Relaxed structures: SnSe2 on ZrS3

In the stack, the two sheets are strained by up to about 3% to share a cell.

The stack (S48Se24Sn12Zr16), relaxed in r2SCAN+rVV10:
100
Lattice="7.4571 0 0 3.7286 20.2377 0 0 0 26.4584" pbc="T T F"
S 0.932 0.79 7.022
S 4.66 0.79 7.022
S 0.932 2.851 7.016
S 4.66 2.851 7.016
S 4.66 5.849 7.022
S 8.389 5.849 7.022
S 4.661 7.909 7.016
S 8.389 7.909 7.016
S 4.66 10.909 7.021
S 8.389 10.909 7.021
S 4.661 12.969 7.016
S 8.389 12.969 7.016
S 4.66 15.967 7.021
S 8.389 15.967 7.021
S 4.66 18.028 7.016
S 8.388 18.028 7.016
Zr 2.797 1.823 8.566
Zr 6.525 1.823 8.566
Zr 2.797 6.881 8.566
Zr 6.525 6.881 8.566
Zr 2.796 11.942 8.564
Zr 6.525 11.942 8.564
Zr 6.525 17 8.564
Zr 10.253 17 8.564
S 2.795 4.352 9.508
S 6.523 4.352 9.508
S 2.797 9.414 9.5
S 6.526 9.414 9.5
S 2.798 14.471 9.504
S 6.526 14.471 9.504
S 6.524 19.53 9.501
S 10.252 19.53 9.501
S 0.93 1.823 10.418
S 4.659 1.823 10.418
S 4.659 6.881 10.416
S 8.387 6.881 10.416
S 4.659 11.943 10.417
S 8.388 11.943 10.417
S 4.659 16.999 10.416
S 8.387 16.999 10.416
Zr 4.665 9.418 11.348
Zr 8.394 9.418 11.348
Zr 0.928 4.353 11.361
Zr 4.656 4.353 11.361
Zr 4.666 14.47 11.355
Zr 8.395 14.47 11.355
Zr 4.661 19.528 11.35
Zr 8.389 19.528 11.35
S 2.811 0.323 12.887
S 6.54 0.323 12.887
S 2.793 3.326 12.915
S 6.522 3.326 12.915
S 2.787 5.387 12.905
S 6.516 5.387 12.905
S 2.817 8.38 12.872
S 6.546 8.38 12.872
S 2.784 10.44 12.906
S 6.513 10.44 12.906
S 2.798 13.447 12.911
S 6.527 13.447 12.911
S 6.535 15.507 12.889
S 10.263 15.507 12.889
S 6.51 18.5 12.898
S 10.239 18.5 12.898
Se 2.162 1.306 16.297
Se 5.89 1.306 16.297
Se 4.049 4.675 16.291
Se 7.778 4.675 16.291
Se 2.161 8.045 16.3
Se 5.89 8.045 16.3
Se 4.05 11.423 16.288
Se 7.779 11.423 16.288
Se 5.889 14.792 16.303
Se 9.617 14.792 16.303
Se 4.053 18.165 16.29
Se 7.782 18.165 16.29
Sn 0.31 0.173 17.878
Sn 4.039 0.173 17.878
Sn 2.173 3.544 17.878
Sn 5.901 3.544 17.878
Sn 4.039 6.917 17.88
Sn 7.768 6.917 17.88
Sn 2.175 10.293 17.875
Sn 5.904 10.293 17.875
Sn 4.036 13.662 17.883
Sn 7.764 13.662 17.883
Sn 5.905 17.038 17.876
Sn 9.634 17.038 17.876
Se 4.033 2.416 19.463
Se 7.762 2.416 19.463
Se 2.18 5.785 19.459
Se 5.909 5.785 19.459
Se 4.034 9.162 19.46
Se 7.763 9.162 19.46
Se 5.906 12.53 19.463
Se 9.635 12.53 19.463
Se 4.034 15.908 19.459
Se 7.763 15.908 19.459
Se 5.908 19.278 19.459
Se 9.637 19.278 19.459
